Relaxed point defects in CaPdCu4 (F-43m)

Each is one defect in a periodic cell, named by the atoms that it adds and removes. Nearby atoms may have rearranged, and its site needn't be the most stable one. Unless it was free, the lattice is the bulk crystal's, which may come from another functional.

One interstitial He atom (Ca4Cu16HePd4), relaxed in r2SCAN with the lattice free:
25
Lattice="0.0585 0.0571 -7.0428 7.1738 0.136 -7.1006 -0.0206 -7.0615 -6.9862" pbc="T T T"
Cu 6.337 -6.093 -18.516
Ca 7.171 -3.449 -17.68
Pd 5.426 -5.194 -15.827
Cu 2.765 -6.107 -14.963
Cu 6.079 -2.649 -14.848
Cu 4.487 -6.133 -13.235
Cu 6.224 -4.395 -13.208
Pd 5.418 -1.708 -12.372
Pd 1.796 -5.28 -12.314
Cu 4.47 -4.341 -11.473
Cu 2.736 -2.589 -11.442
Ca 3.648 -6.974 -10.646
Cu 6.273 -0.767 -9.786
Cu 0.907 -6.197 -9.676
Cu 2.739 -4.429 -9.732
Cu 4.501 -2.596 -9.732
Pd 2.228 -1.35 -9.003
He 0.764 -2.833 -8.85
Cu 4.534 -0.796 -7.977
Cu 0.795 -4.681 -7.746
Ca 3.471 -3.512 -7.065
Ca 0.07 -0.109 -7.063
Cu 2.714 -0.867 -6.231
Cu 0.816 -2.765 -6.051
Cu 0.936 -0.903 -4.398
